Relaxed structures: GaIn on amorphous Al2O3

The learned potential PET-MAD made the oxide and the electrode by melting and quenching. DFT then relaxed the atoms toward forces of 0.1 eV/Å.

A periodic stack of oxide and electrode (Al58Ga27In27O87), relaxed in r2SCAN:
199
Lattice="10.5 0 0 0 10.5 0 0 0 28.5704" pbc="T T T"
O 8.585 2.475 0.101
O 0.582 6.682 0.156
Al 1.338 3.036 0.291
O 6.19 6.755 0.289
O 8.608 8.373 0.334
O 4.102 10.206 0.367
Al 8.122 10.173 0.431
O 8.804 5.858 0.465
O 3.036 2.481 0.624
Al 4.412 1.323 0.817
O 10.466 4.015 0.96
Al 4.894 5.791 0.987
O 1.506 9.423 1.031
O 0.626 1.499 1.309
O 3.26 6.371 1.315
Al 7.238 7.752 1.257
O 6.706 9.371 1.493
Al 10.244 5.661 1.57
Al 8.899 2.338 1.844
O 8.282 0.657 1.94
O 5.475 1.301 2.224
O 7.543 3.438 2.441
O 5.569 5.123 2.43
Al 1.738 9.505 2.738
Al 6.679 0.052 2.794
O 0.909 6.291 2.776
Al 2.603 6.539 2.922
O 7.217 7.049 2.888
Al 7.459 5.171 3.015
Al 0.722 1.317 3.099
Al 6.206 2.554 3.213
O 9.212 5.495 3.19
O 2.43 0.544 3.313
O 9.951 2.546 3.293
O 0.147 10.069 3.432
O 2.549 8.181 3.63
O 3.143 5.243 3.963
Al 4.97 5.017 4.106
O 5.901 9.415 4.09
O 7.008 1.28 4.179
O 4.912 3.225 4.187
Al 10.427 6.189 4.27
Al 6.444 7.73 4.315
O 6.851 4.833 4.672
O 5.076 6.7 4.783
Al 10.302 3.116 4.934
O 1.147 1.977 4.956
Al 2.398 0.784 5.096
O 0.231 7.74 5.101
Al 10.374 9.518 5.089
O 0.603 4.753 5.17
Al 2.253 8.234 5.467
Al 2.381 4.951 5.583
Al 5.132 10.069 5.602
O 4.056 1.018 5.671
O 1.541 9.848 5.737
Al 7.608 1.357 5.832
O 8.782 2.821 5.787
O 7.422 7.809 5.774
Al 4.676 2.71 5.871
O 9 10.283 5.882
O 3.982 8.792 6.047
Al 7.493 4.061 6.152
O 2.657 6.634 6.197
O 3.479 3.866 6.331
Al 4.408 7.092 6.421
O 6.36 2.694 6.453
O 6.569 10.474 6.567
Al 7.843 9.252 6.752
O 8.027 5.269 7.234
Al 7.242 6.794 7.383
O 5.535 6.704 7.601
O 7.994 8.236 8.159
In 10.312 4.108 8.768
In 8.699 1.742 9.502
Ga 0.169 10.283 9.781
In 2.532 8.76 9.866
In 0.154 6.77 10.088
Ga 8.528 8.831 10.056
Ga 6.787 0.146 10.597
Ga 4.324 0.271 10.592
In 2.02 1.657 10.737
In 5.336 7.907 11.191
Ga 1.25 4.315 11.408
Ga 2.964 6.366 11.525
Ga 9.04 3.863 11.593
In 7.936 6.627 11.825
Ga 3.878 3.792 11.879
Ga 6.439 4.229 12.017
Ga 9.901 1.061 12.113
Ga 0.46 8.831 12.298
Ga 7.163 1.763 12.704
Ga 3.036 9.341 12.732
Ga 0.027 6.324 13.185
Ga 7.11 9.564 13.168
In 4.313 1.274 13.528
Ga 0.202 3.414 13.651
Ga 9.425 9.818 14.115
In 1.387 0.764 14.273
In 5.658 5.847 14.402
Ga 5.067 8.593 14.363
In 2.79 6.87 14.458
In 3.153 3.923 14.854
In 8.409 6.361 15.113
Ga 6.453 1.608 15.411
Ga 0.552 5.267 15.668
In 9.181 2.694 15.854
In 0.443 8.202 15.951
Ga 2.954 0.926 16.683
Ga 3.294 8.689 16.714
Ga 5.619 9.962 16.742
In 8.466 10.078 16.866
In 6.328 4.059 17.086
In 4.24 6.127 17.528
Ga 0.328 1.056 17.615
In 6.876 7.37 17.572
Ga 3.526 3.384 17.732
Ga 0.98 3.562 17.809
In 9.003 5.01 18.09
Ga 1.493 9.361 18.508
In 1.547 6.23 18.571
In 5.26 1.427 18.723
In 9.569 7.927 18.781
In 8.093 2.093 18.951
In 4.596 8.871 19.297
In 2.508 1.131 19.869
In 0.094 2.632 20.309
O 1.854 6.378 20.845
O 4.67 4.798 21.248
O 9.568 7.731 21.151
O 7.79 4.621 21.288
O 5.69 1.996 21.457
Al 6.383 5.465 21.686
Al 3.293 5.877 21.713
O 6.664 7.174 21.684
Al 0.469 6.9 21.833
Al 8.171 8.121 22.136
O 7.124 9.585 22.118
Al 9.178 4.112 22.176
Al 6.217 0.6 22.387
Al 5.061 3.352 22.355
Al 5.51 8.36 22.506
O 3.983 7.28 22.635
O 10.374 5.382 22.694
O 4.775 10.02 22.86
O 2.533 5.274 23.231
O 1.116 7.814 23.223
O 5.887 4.806 23.362
O 4.2 2.585 23.708
O 8.93 3.415 23.73
O 6.703 1.517 23.825
O 8.782 7.713 23.799
Al 0.974 4.938 24.044
Al 2.619 7.005 24.001
O 6.125 7.799 24.125
Al 3.945 10.27 24.339
Al 5.564 6.137 24.488
O 2.46 0.766 24.628
Al 8.037 2.322 24.658
Al 10.369 7.647 24.706
Al 2.777 2.538 24.79
O 1.211 3.333 24.819
O 3.045 8.822 25.034
Al 5.379 2.139 25.127
O 1.114 6.363 25.131
O 3.967 6.417 25.209
Al 7.645 7.742 25.233
O 0.079 9.412 25.27
O 9.368 1.461 25.533
Al 1.688 9.965 25.546
O 5.033 0.423 25.557
O 7.7 9.505 25.746
O 6.722 6.208 25.87
O 6.846 2.613 25.98
Al 10.497 2.793 26.096
O 3.897 2.89 26.104
Al 9.242 10.283 26.136
O 9.231 7.376 26.264
Al 4.01 7.8 26.26
Al 6.194 10.034 26.595
O 9.748 4.198 26.677
O 5.402 8.544 26.824
O 1.862 10.146 27.244
O 0.883 2.033 27.424
Al 6.342 5.617 27.458
O 2.92 7.638 27.622
O 7.017 0.503 27.811
Al 6.975 2.423 27.791
Al 3.844 3.465 27.806
O 7.218 4.247 27.898
O 4.687 5.067 27.948
O 9.626 10.38 27.869
O 2.223 4.447 27.993
Al 9.532 7.173 27.982
Al 8.973 4.189 28.214
O 5.288 2.428 28.306
Al 2.206 6.162 28.337
Al 0.702 0.443 28.418
Al 2.813 9.248 28.436

A periodic stack of oxide and electrode (Al58Ga27In27O87), relaxed in r2SCAN:
199
Lattice="10.5 0 0 0 10.5 0 0 0 28.2192" pbc="T T T"
O 9.671 0.975 0.014
O 2.088 1.691 0.304
O 6.875 2.454 0.278
O 6.558 7.52 0.559
Al 8.009 1.188 0.843
Al 1.885 7.905 0.783
O 1.901 9.723 0.754
O 3.833 7.976 0.997
Al 0.029 9.894 0.996
O 4.846 3.621 1.095
Al 6.68 4.13 1.164
O 0.034 3.114 1.254
Al 1.143 4.603 1.317
O 1.965 6.298 1.561
Al 2.14 0.72 1.742
O 0.202 8.2 1.685
O 10.081 5.319 2.014
O 6.372 5.529 2.333
Al 6.893 7.197 2.317
O 8.402 0.574 2.397
O 0.561 0.42 2.49
Al 3.877 3.266 2.538
O 7.699 3.543 2.48
Al 9.434 3.732 2.495
O 2.365 4.173 2.695
Al 10.163 6.912 2.735
Al 4.183 8.185 2.716
O 3.406 1.506 2.796
O 5.889 8.444 3.114
Al 2.366 5.878 3.22
O 8.459 7.296 3.151
Al 9.687 0.9 3.518
O 3.323 9.416 3.649
O 3.827 6.716 3.656
O 9.768 2.667 3.886
O 4.89 3.699 3.927
Al 6.738 4.474 3.916
O 0.912 6.508 3.982
Al 3.858 0.545 4.218
O 8.635 5.053 4.561
O 5.597 0.406 4.673
Al 6.088 9.18 4.796
O 6.425 6.09 4.883
Al 8.13 6.774 4.931
O 9.56 0.078 5.091
O 7.155 3.119 5.146
Al 8.913 3.47 5.257
Al 4.762 6.544 5.253
O 7.562 8.545 5.433
Al 3.993 3.692 5.527
Al 3.042 8.942 5.541
O 2.452 2.848 5.557
O 4.737 8.305 5.633
O 3.04 0.205 5.772
Al 6.287 1.725 5.836
Al 0.758 6.593 5.79
O 9.637 7.365 5.802
O 3.907 5.309 6.03
Al 9.177 9.058 6.029
O 1.895 7.863 6.102
O 4.734 2.333 6.438
O 0.667 4.977 6.368
O 9.824 2.609 6.518
Al 1.046 3.324 6.589
Al 9.174 0.96 6.735
O 7.465 0.955 6.767
Al 3.121 1.539 7.013
O 9.644 9.923 7.506
O 1.695 2.251 7.824
In 5.75 6.233 8.96
Ga 3.729 0.384 9.33
Ga 9.952 9.823 9.541
In 1.056 1.78 9.952
In 3.619 3.944 10.112
Ga 6.444 3.836 10.298
In 2.801 6.852 10.426
Ga 10.44 7.26 10.444
Ga 5.804 1.361 10.505
Ga 8.837 2.292 10.634
In 5.231 8.879 10.597
Ga 1.949 9.461 10.575
Ga 7.897 7.66 10.698
Ga 7.8 10.325 10.7
In 0.817 4.581 10.818
Ga 8.605 5.075 10.96
Ga 5.498 6.201 11.769
In 3.239 1.496 11.962
Ga 9.935 7.939 13.004
In 9.191 0.391 13.053
In 5.613 3.447 13.059
In 2.941 5.276 13.156
Ga 1.549 9.896 13.249
In 4.232 8.746 13.801
Ga 8.047 4.656 13.867
In 0.77 2.205 14.168
In 0.208 4.971 14.249
Ga 6.408 6.798 14.175
Ga 5.234 0.907 14.272
Ga 1.519 7.512 14.649
Ga 3.539 3.254 14.943
In 7.173 9.459 14.908
In 7.909 2.073 15.033
Ga 8.819 7.073 15.156
Ga 2.814 0.597 15.327
In 10.347 9.766 15.606
In 3.937 6.497 15.761
Ga 6.154 4.507 15.96
In 10.332 3.396 17.293
Ga 9.055 6.06 17.596
In 1.179 6.286 17.631
In 2.84 3.935 17.681
In 4.232 9.636 17.665
Ga 6.896 9.983 17.768
Ga 7.965 1.715 17.943
In 5.175 2.02 17.899
In 6.453 7.178 17.884
Ga 10.159 0.54 18.031
In 2.292 1.208 18.168
Ga 3.717 7.044 18.471
In 7.355 4.251 18.575
In 9.024 8.516 18.733
In 1.543 8.945 19.005
Ga 4.824 4.846 19.341
Al 3.115 0.629 20.94
O 4.473 1.906 21.081
O 7.666 8.485 21.132
O 1.951 9.815 21.244
O 7.38 0.97 21.27
O 4.51 4.554 21.425
O 9.84 3.435 21.497
O 9.793 0.682 21.636
O 2.086 2.049 21.653
Al 8.746 2.117 21.737
Al 8.418 9.936 21.784
O 4.559 10.072 21.797
Al 5.715 0.958 21.862
Al 3.527 3.15 21.951
Al 7.192 7.229 22.197
Al 0.56 10.111 22.196
Al 0.866 3.203 22.255
O 5.353 7.259 22.267
O 7.087 5.379 22.549
O 9.903 8.834 22.544
O 2.12 4.434 22.583
Al 5.288 5.525 22.596
Al 4.462 8.686 22.843
O 8.178 2.625 23.419
O 5.909 1.469 23.519
O 8.005 10.16 23.526
Al 8.007 4.379 23.742
O 3.831 3.005 23.788
O 7.768 7.52 23.842
O 0.938 0.029 23.929
O 0.518 2.808 24.017
O 3.033 8.627 23.963
Al 3.013 4.534 24.088
Al 9.06 8.755 24.129
O 4.562 5.46 24.262
O 5.407 9.005 24.344
Al 7.532 1.151 24.387
O 9.414 4.981 24.65
Al 1.54 9.101 24.775
Al 0.253 1.318 24.912
Al 4.907 2.033 24.885
O 0.063 8.195 25.09
Al 6.72 8.164 25.121
Al 0.318 4.107 25.187
O 7.081 4.49 25.304
O 1.892 4.971 25.388
Al 3.988 9.486 25.371
O 3.813 0.771 25.46
O 9.13 0.899 25.482
O 6.405 1.177 25.844
Al 5.432 5.14 25.863
O 8.093 8.974 25.852
O 1.211 1.612 26.334
O 4.867 3.42 26.309
O 6.3 6.83 26.26
O 2.378 9.536 26.275
Al 8.561 4.686 26.393
O 9.949 3.581 26.684
Al 10.359 7.661 26.766
O 5.049 9.052 26.837
O 9.101 6.433 26.949
Al 8.823 10.296 26.898
Al 2.693 0.764 26.999
Al 2.381 5.595 27.037
O 4.115 6.067 27.064
Al 5.867 0.117 27.157
O 1.443 7.108 27.379
Al 7.497 6.677 27.583
O 9.967 9.123 27.643
Al 4.913 7.553 27.829
O 4.501 0.996 27.892
Al 0.502 2.458 27.857
Al 5.172 2.618 27.881
O 1.725 4.277 27.933
O 7.36 4.942 27.903
O 7.373 10.386 28.01

A periodic stack of oxide and electrode (Al58Ga27In27O87), relaxed in r2SCAN:
199
Lattice="10.5 0 0 0 10.5 0 0 0 28.5228" pbc="T T T"
O 8.599 8.54 0.138
O 0.915 0.862 0.32
O 6.381 0.208 0.395
O 6.015 7.576 0.518
O 8.576 2.087 0.559
Al 6.751 6.003 0.594
Al 9.721 7.298 0.75
Al 6.933 9.032 0.767
Al 10.1 1.578 1.227
Al 2.417 1.508 1.307
Al 3.725 6.131 1.315
O 5.276 5.125 1.365
Al 2.25 8.842 1.494
O 8.31 6.408 1.575
O 0.739 7.776 1.726
Al 7.393 1.068 1.78
O 3.4 2.851 2.016
O 3.494 7.73 2.249
O 6.304 2.328 2.272
Al 5.075 3.505 2.312
O 2.44 5.314 2.328
O 2.57 10.445 2.265
O 0.891 2.205 2.414
O 7.203 9.726 2.445
O 9.173 0.915 2.624
Al 1.322 6.531 2.974
O 10.284 5.769 3.33
Al 8.538 6.102 3.251
Al 2.656 3.683 3.44
Al 10.43 1.401 3.752
O 4.401 4.234 3.836
Al 2.604 0.307 4.013
O 8.153 4.528 3.956
Al 3.861 7.851 4.089
Al 7.129 9.035 4.051
O 8.337 7.6 4.188
O 1.977 7.43 4.341
O 5.722 7.973 4.261
O 2.959 1.978 4.449
O 0.89 0.108 4.542
Al 10.135 4.46 4.543
O 1.475 4.371 4.692
O 3.625 9.559 4.696
O 10.027 2.686 4.837
Al 4.629 4.869 5.444
O 7.187 10.223 5.448
O 4.119 6.586 5.451
O 5.688 2.417 5.653
Al 7.698 4.364 5.689
Al 3.988 2.181 5.928
O 9.228 5.439 5.936
Al 8.898 7.215 5.874
O 6.261 5.371 5.96
Al 5.768 7.223 5.95
Al 1.513 7.454 6.068
O 10.333 8.186 6.063
Al 0.486 9.877 6.184
Al 6.946 1.415 6.282
O 3.53 3.864 6.423
O 8.134 2.804 6.516
Al 1.824 4.388 6.488
Al 3.697 9.675 6.524
Al 9.891 2.3 6.62
O 7.407 7.75 6.634
O 2.035 9.046 6.726
O 10.013 0.604 6.84
O 3.651 0.827 6.922
O 5.129 8.706 6.901
O 1.625 6.03 6.989
O 0.686 3.294 7.24
Al 6.797 9.381 7.177
O 6.76 0.532 7.801
Ga 1.075 3.294 9.441
In 1.697 6.234 9.517
Ga 6.527 0.808 9.79
In 3.503 1.201 9.887
In 4.761 6.653 9.864
In 7.683 8.419 10.034
Ga 3.446 4.098 10.307
In 2.485 8.9 10.416
Ga 0.858 0.917 10.51
In 7.117 4.882 10.476
Ga 9.27 3.168 10.622
Ga 10.271 8.898 10.707
Ga 5.162 9.334 10.721
Ga 8.808 0.624 10.814
Ga 5.557 2.799 10.868
In 9.668 6.165 11.03
Ga 1.11 4.062 12.014
In 6.454 7.17 12.446
In 3.413 6.022 12.67
In 1.998 1.013 13.112
Ga 4.734 1.953 13.161
Ga 1.575 8.557 13.21
In 8.183 2.792 13.37
In 9.337 10.399 13.573
In 4.386 9.64 13.661
Ga 7.865 5.445 14.244
Ga 10.335 4.614 14.434
In 9.66 7.557 14.352
Ga 6.623 0.845 14.482
In 2.653 3.561 14.49
Ga 7.112 8.822 14.468
In 5.524 4.212 14.599
Ga 0.12 2.055 14.856
Ga 1.778 6.463 14.912
In 4.726 7.154 15.298
In 1.844 9.692 15.722
Ga 9.182 0.606 16.712
Ga 7.563 7.628 16.787
Ga 7.875 4.913 17.2
Ga 6.621 0.644 17.26
In 3.881 0.844 17.289
Ga 5.856 3.139 17.372
Ga 0.125 4.129 17.409
In 2.923 3.649 17.502
Ga 10.374 8.962 17.687
In 2.058 6.583 17.807
In 0.948 1.438 18.079
Ga 9.785 6.536 18.13
In 4.886 5.673 18.175
In 5.122 8.617 18.202
In 8.466 2.535 18.607
Ga 7.952 9.402 18.73
In 2.312 9.255 19.061
In 7.335 6.554 19.561
Al 8.692 9.899 21.249
O 10.326 8.971 21.421
O 2.48 9.674 21.397
O 9.759 0.84 21.505
Al 8.416 2.126 21.451
O 3.283 6.672 21.627
O 7.35 0.591 21.73
O 4.822 1.416 21.842
O 7.078 3.416 21.769
O 6.936 6.117 21.776
O 1.539 1.857 21.891
O 5.291 8.853 21.923
Al 0.853 10.447 21.901
O 3.819 3.669 22.051
Al 3.483 8.345 22.064
Al 3.206 1.945 22.316
Al 5.501 3.047 22.303
O 9.398 3.441 22.274
Al 5.808 0.033 22.362
Al 3.078 5.232 22.538
Al 6.574 7.679 22.468
O 8.108 8.58 22.473
Al 8.071 4.843 22.564
O 9.493 6.055 22.636
Al 9.731 7.805 22.559
Al 0.532 3.08 22.737
O 1.385 4.705 22.964
O 1 10.181 23.673
O 3.273 8.198 23.848
Al 0.272 5.805 23.862
O 0.459 7.574 23.877
O 3.167 1.454 24.029
O 5.607 0.088 24.115
O 5.531 2.99 24.081
O 3.864 5.466 24.133
O 6.1 7.504 24.177
O 7.67 5.015 24.284
O 0.56 2.494 24.41
Al 1.692 8.662 24.621
Al 1.617 0.937 24.774
Al 4.413 7.083 24.811
Al 4.734 1.567 24.918
Al 4.87 4.318 25.113
Al 7.037 6.323 25.197
O 0.118 5.183 25.525
Al 5.715 9.619 25.65
O 2.142 9.934 25.83
O 5.521 5.74 25.924
O 4.017 3.047 25.983
Al 0.392 3.333 25.993
O 2.039 7.235 26.057
O 8.423 6.934 26.189
O 4.559 8.303 26.187
O 7.258 9.39 26.312
O 4.964 0.565 26.396
O 1.406 1.695 26.491
Al 9.204 5.421 26.838
Al 8.712 8.692 26.823
O 10.24 9.489 26.811
O 9.345 3.543 26.855
Al 2.789 2.678 27.117
O 1.729 4.112 27.15
Al 1.533 5.907 27.167
Al 3.138 8.07 27.183
Al 1.175 10.341 27.307
O 6.306 2.683 27.613
Al 5.356 1.297 27.931
Al 7.897 3.208 27.867
O 7.733 5.019 27.999
O 10.415 6.229 27.999
O 2.978 6.526 28.262
O 2.366 9.2 28.31
O 3.538 1.656 28.367

A periodic stack of oxide and electrode (Al58Ga27In27O87), relaxed in r2SCAN:
199
Lattice="10.5 0 0 0 10.5 0 0 0 27.9971" pbc="T T T"
O 8.151 3.248 0.296
O 9.098 5.861 0.358
O 8.389 0.457 0.556
O 5.408 3.32 0.61
Al 5.136 5.207 0.845
O 6.036 6.763 0.837
Al 7.837 7.096 0.925
O 4.766 0.676 1.179
O 3.353 5.245 1.161
O 3.947 8.549 1.168
Al 2.3 7.602 1.314
Al 3.104 10.184 1.35
O 0.827 6.376 1.434
Al 0.91 2.06 1.493
Al 6.903 3.288 1.547
O 7.349 8.637 1.878
O 1.633 9.206 1.918
O 1.609 3.517 2.042
Al 5.511 8.143 2.044
O 2.363 1.168 2.051
Al 8.443 0.795 2.277
O 6.383 4.717 2.404
O 10.039 1.566 2.505
O 6.979 1.787 2.49
Al 2.187 5.141 2.612
O 8.302 6.552 2.721
Al 5.5 0.79 2.785
Al 10.113 6.38 2.812
O 2.731 6.857 2.927
Al 2.882 2.512 3.211
O 5.412 9.596 3.257
O 10.074 8.098 3.397
Al 8.311 8.576 3.421
O 3.385 4.174 3.635
O 5.34 7.087 3.574
Al 1.003 9.125 3.59
O 4.45 1.724 3.817
O 0.664 5.349 3.796
Al 6.728 5.837 3.826
O 8.26 10.386 3.769
Al 0.064 1.506 4.197
O 1.68 2.12 4.448
Al 3.566 7.333 4.427
O 2.397 8.749 4.547
O 0.283 10.341 4.681
O 7.453 8.08 4.924
Al 5.878 9.018 4.94
O 9.236 2.236 5.069
O 8.106 5.523 5.103
Al 4.061 4.542 5.219
O 5.765 4.956 5.242
Al 7.749 1.07 5.506
Al 1.145 5.33 5.511
O 2.917 5.92 5.501
O 6.139 0.174 5.55
Al 4.916 1.621 5.608
O 6.61 2.502 5.736
O 4.426 8.415 5.761
Al 7.278 4.157 5.968
O 3.801 3.064 6.147
Al 8.647 7.066 6.065
Al 2.964 9.48 6.066
O 3.393 0.678 6.207
Al 2.183 2.178 6.183
O 0.033 6.446 6.264
O 1.006 3.773 6.356
Al 10.385 10.226 6.49
O 9.524 8.62 6.637
Al 9.994 2.786 6.65
O 8.738 0.588 6.935
O 0.668 1.385 6.866
O 1.457 9.201 6.997
O 8.56 3.711 7.219
Al 0.423 7.772 7.388
In 7.532 6.704 8.628
Ga 8.315 0.587 8.899
Ga 8.465 3.494 9.216
Ga 10.206 7.458 9.762
In 2.613 8.379 9.796
In 5.205 10.277 9.766
Ga 10.341 1.893 10.052
Ga 7.857 8.945 10.145
In 2.327 0.711 10.215
In 3.613 5.676 10.186
Ga 6.639 2.034 10.398
Ga 6.367 4.796 10.396
Ga 10.395 9.835 10.584
In 4.085 2.868 10.793
In 1.208 4.092 10.783
Ga 9.165 5.423 10.816
In 5.572 7.615 10.955
In 1.138 6.91 12.005
In 8.835 2.3 12.38
In 8.126 9.628 12.822
Ga 7.317 5.155 12.902
In 1.001 0.099 13.092
In 5.939 1.441 13.522
Ga 3.311 2.675 13.576
Ga 5.265 9.23 13.6
Ga 4.895 6.554 13.687
Ga 2.482 5.19 14.039
Ga 2.747 8.153 14.022
Ga 0.788 2.794 14.134
In 10.041 5.288 14.095
Ga 5.285 4.108 14.4
In 7.672 7.345 14.532
In 10.465 8.28 14.639
Ga 7.948 3.439 14.894
In 3.231 0.332 15.013
In 9.149 0.805 15.061
Ga 5.264 8.06 16.066
In 6.213 0.114 16.471
In 1.698 5.806 16.78
In 1.96 2.917 17.152
Ga 9.724 3.47 17.311
In 4.569 5.462 17.35
Ga 7.296 6.791 17.339
In 4.852 2.611 17.49
Ga 7.208 4.159 17.535
Ga 0.549 8.577 17.482
Ga 2.19 0.196 17.617
Ga 10.242 0.844 17.713
Ga 3.133 8.142 17.684
Ga 8.485 9.185 17.818
In 9.727 6.18 18.205
In 7.63 1.516 18.791
In 5.674 8.2 18.985
In 4.436 0.306 19.193
O 9.783 6.146 20.495
O 0.351 0.728 21.107
O 3.236 0.586 21.264
O 8.125 1.962 21.513
Al 0.051 7.41 21.504
O 1.562 8.44 21.549
Al 1.66 10.252 21.573
Al 9.338 4.907 21.66
Al 9.801 1.787 21.911
O 10.466 3.532 21.904
O 7.65 4.584 22.004
O 5.248 3.057 22.118
Al 3.829 1.937 22.185
O 1.22 6.081 22.263
O 9.38 8.378 22.298
Al 7.005 2.968 22.362
O 6.606 7.418 22.524
O 2.876 3.421 22.561
Al 1.385 4.328 22.675
Al 2.433 7.323 22.829
O 3.753 6.017 23.015
O 3.889 8.454 23.024
Al 4.436 4.365 23.171
Al 7.902 8.549 23.171
O 9.34 5.774 23.262
Al 7.532 5.998 23.298
O 1.847 10.46 23.389
Al 5.106 7.159 23.493
O 4.335 1.047 23.71
O 9.745 1.246 23.697
O 7.356 10.053 23.739
O 5.998 5.244 23.805
Al 3.52 9.976 23.788
O 6.943 2.274 24.108
Al 8.104 0.922 24.395
O 0.998 4.608 24.366
Al 0.708 0.686 24.509
Al 0.109 6.2 24.454
O 1.414 7.518 24.479
O 7.919 7.41 24.59
Al 5.291 2.065 24.824
O 4.575 3.666 24.864
O 5.319 7.078 25.298
O 1.343 2.094 25.422
O 3.452 9.327 25.441
Al 5.45 5.235 25.615
Al 0.614 3.704 25.808
Al 1.818 8.583 25.923
O 0.923 10.153 25.936
O 9.966 5.962 26.071
Al 6.942 7.473 26.074
O 8.358 0.698 26.157
O 9.439 3.336 26.24
O 5.083 1.24 26.395
O 7.08 5.497 26.401
O 6.118 9.295 26.746
Al 4.523 9.993 26.677
Al 1.746 1.149 26.911
Al 8.6 4.783 26.997
O 4.449 5.091 27.052
O 1.314 4.672 27.163
Al 7.739 9.859 27.296
Al 9.027 1.902 27.401
O 1.631 7.596 27.414
O 8.132 8.106 27.365
O 2.977 0 27.576
O 2.936 2.577 27.56
Al 2.949 4.367 27.665
Al 0.354 6.214 27.65
O 0.32 1.653 27.896
Al 4.535 1.958 27.954
